Relaxed structures: Im-3m Ta(110) on Cmc21 ZrGeTe4(010)

12 cells of Ta(110) on 2 of ZrGeTe4(010), with [1-12] along [100]; the film is strained by −1.0% and −2.8% in the plane and +2.1% along its normal. The learned potential PET-MAD placed the film on the substrate, for up to three pairs of terminations. DFT then relaxed up to 6 Å on each side of the interface, with the rest of the substrate held and the rest of the film rigid, and the same atoms of each slab alone.

The interface (Ge12Ta60Te48Zr12), relaxed in r2SCAN+rVV10:
132
Lattice="7.9903 0 0 0 11.0912 0 0 0 48" pbc="T T F"
Te 0.006 10.726 6.742
Te 4.001 10.726 6.742
Te 0.002 2.08 7.98
Te 3.998 2.08 7.98
Te 1.993 8.044 8.337
Te 5.988 8.044 8.337
Zr 1.999 0.023 8.863
Zr 5.994 0.023 8.863
Te 1.996 4.697 9.982
Te 5.991 4.697 9.982
Ge 3.994 7.691 10.098
Ge 7.989 7.691 10.098
Ge 1.997 2.131 10.782
Ge 5.992 2.131 10.782
Te 0.003 10.258 10.9
Te 3.998 10.258 10.9
Zr 0 5.552 12.007
Zr 3.995 5.552 12.007
Te 0 2.52 12.526
Te 3.995 2.52 12.526
Te 1.998 7.613 12.858
Te 5.993 7.613 12.858
Te 1.998 5.219 14.191
Te 5.993 5.219 14.191
Te 1.998 10.764 14.784
Te 5.993 10.764 14.784
Te 1.998 2.068 16.117
Te 5.993 2.068 16.117
Te 0 8.065 16.45
Te 3.995 8.065 16.45
Zr 0 0.006 16.968
Zr 3.995 0.006 16.968
Te 0 4.695 18.101
Te 3.995 4.695 18.101
Ge 1.998 7.665 18.2
Ge 5.993 7.665 18.2
Ge 0 2.119 18.903
Ge 3.995 2.119 18.903
Te 1.998 10.241 19.002
Te 5.993 10.241 19.002
Zr 1.998 5.552 20.135
Zr 5.993 5.552 20.135
Te 1.998 2.52 20.653
Te 5.993 2.52 20.653
Te 0 7.613 20.986
Te 3.995 7.613 20.986
Te 0 5.219 22.319
Te 3.995 5.219 22.319
Te 0 10.764 22.912
Te 3.995 10.764 22.912
Te 0 2.068 24.245
Te 3.995 2.068 24.245
Te 1.998 8.065 24.577
Te 5.993 8.065 24.577
Zr 5.946 0 25.062
Zr 2 11.089 25.08
Te 2.1 4.742 26.239
Te 6.112 4.798 26.276
Ge 0.018 7.641 26.319
Ge 4.011 7.628 26.372
Ge 6.75 2.258 26.925
Ge 1.355 2.247 26.998
Te 7.91 10.237 26.993
Te 3.96 10.211 27.057
Zr 4.089 5.462 28.42
Zr 0.141 5.606 28.366
Te 2.159 7.516 29.392
Te 6.101 7.451 29.401
Te 1.967 3.651 29.468
Te 6.342 3.66 29.544
Te 4.574 0.921 29.816
Te 1.231 11.026 29.927
Ta 0.164 7.059 31.654
Ta 0.201 4.363 31.77
Ta 5.476 5.327 31.771
Ta 2.84 6.161 31.832
Ta 2.731 8.964 31.865
Ta 2.887 0.635 32.026
Ta 0.198 1.545 31.993
Ta 5.581 2.501 31.965
Ta 2.94 3.398 32.016
Ta 5.434 8.059 32.015
Ta 0.06 9.796 32.084
Ta 5.496 10.761 32.061
Ta 1.495 5.261 34.221
Ta 6.801 6.184 34.208
Ta 1.473 7.991 34.244
Ta 6.841 0.634 34.346
Ta 4.186 1.552 34.331
Ta 1.521 2.5 34.311
Ta 6.864 3.445 34.265
Ta 4.204 4.347 34.292
Ta 4.115 7.083 34.276
Ta 4.123 9.842 34.329
Ta 1.492 10.787 34.313
Ta 6.792 8.93 34.355
Ta 2.826 0.626 36.655
Ta 0.162 1.551 36.655
Ta 5.489 2.475 36.655
Ta 2.826 3.399 36.655
Ta 0.162 4.323 36.655
Ta 5.489 5.248 36.655
Ta 2.826 6.172 36.655
Ta 0.162 7.096 36.655
Ta 5.489 8.02 36.655
Ta 2.826 8.945 36.655
Ta 0.162 9.869 36.655
Ta 5.489 10.793 36.655
Ta 6.821 0.627 39.056
Ta 4.157 1.552 39.056
Ta 1.494 2.476 39.056
Ta 6.821 3.4 39.056
Ta 4.157 4.324 39.056
Ta 1.494 5.249 39.056
Ta 6.821 6.173 39.056
Ta 4.157 7.097 39.056
Ta 1.494 8.021 39.056
Ta 6.821 8.946 39.056
Ta 4.157 9.87 39.056
Ta 1.494 10.794 39.056
Ta 2.825 0.625 41.313
Ta 0.161 1.549 41.313
Ta 5.488 2.473 41.313
Ta 2.825 3.397 41.313
Ta 0.161 4.322 41.313
Ta 5.488 5.246 41.313
Ta 2.825 6.17 41.313
Ta 0.161 7.095 41.313
Ta 5.488 8.019 41.313
Ta 2.825 8.943 41.313
Ta 0.161 9.867 41.313
Ta 5.488 10.791 41.313

The strained slab of Im-3m Ta(110) alone (Ta60), relaxed in r2SCAN+rVV10:
60
Lattice="7.9903 0 0 0 11.0912 0 0 0 22.4" pbc="T T F"
Ta 2.81 0.6 6.566
Ta 0.147 1.524 6.567
Ta 5.474 2.448 6.566
Ta 2.81 3.372 6.567
Ta 0.147 4.297 6.567
Ta 5.474 5.221 6.567
Ta 2.81 6.145 6.567
Ta 0.147 7.07 6.567
Ta 5.474 7.994 6.567
Ta 2.81 8.918 6.567
Ta 0.147 9.842 6.567
Ta 5.474 10.767 6.567
Ta 6.805 0.6 8.857
Ta 4.142 1.524 8.857
Ta 1.479 2.448 8.857
Ta 6.806 3.373 8.857
Ta 4.142 4.297 8.857
Ta 1.479 5.221 8.857
Ta 6.806 6.145 8.857
Ta 4.142 7.069 8.857
Ta 1.479 7.994 8.857
Ta 6.805 8.918 8.857
Ta 4.142 9.842 8.857
Ta 1.479 10.767 8.857
Ta 2.81 0.6 11.201
Ta 0.147 1.524 11.201
Ta 5.474 2.448 11.201
Ta 2.81 3.372 11.201
Ta 0.147 4.297 11.201
Ta 5.474 5.221 11.201
Ta 2.81 6.145 11.201
Ta 0.147 7.069 11.201
Ta 5.474 7.994 11.201
Ta 2.81 8.918 11.201
Ta 0.147 9.842 11.201
Ta 5.474 10.766 11.201
Ta 6.805 0.601 13.603
Ta 4.142 1.525 13.603
Ta 1.478 2.449 13.603
Ta 6.805 3.373 13.603
Ta 4.142 4.298 13.603
Ta 1.478 5.222 13.603
Ta 6.805 6.146 13.603
Ta 4.142 7.07 13.603
Ta 1.478 7.995 13.603
Ta 6.805 8.919 13.603
Ta 4.142 9.843 13.603
Ta 1.478 10.768 13.603
Ta 2.809 0.598 15.86
Ta 0.146 1.522 15.86
Ta 5.473 2.446 15.86
Ta 2.809 3.371 15.86
Ta 0.146 4.295 15.86
Ta 5.473 5.219 15.86
Ta 2.809 6.143 15.86
Ta 0.146 7.068 15.86
Ta 5.473 7.992 15.86
Ta 2.809 8.916 15.86
Ta 0.146 9.841 15.86
Ta 5.473 10.765 15.86
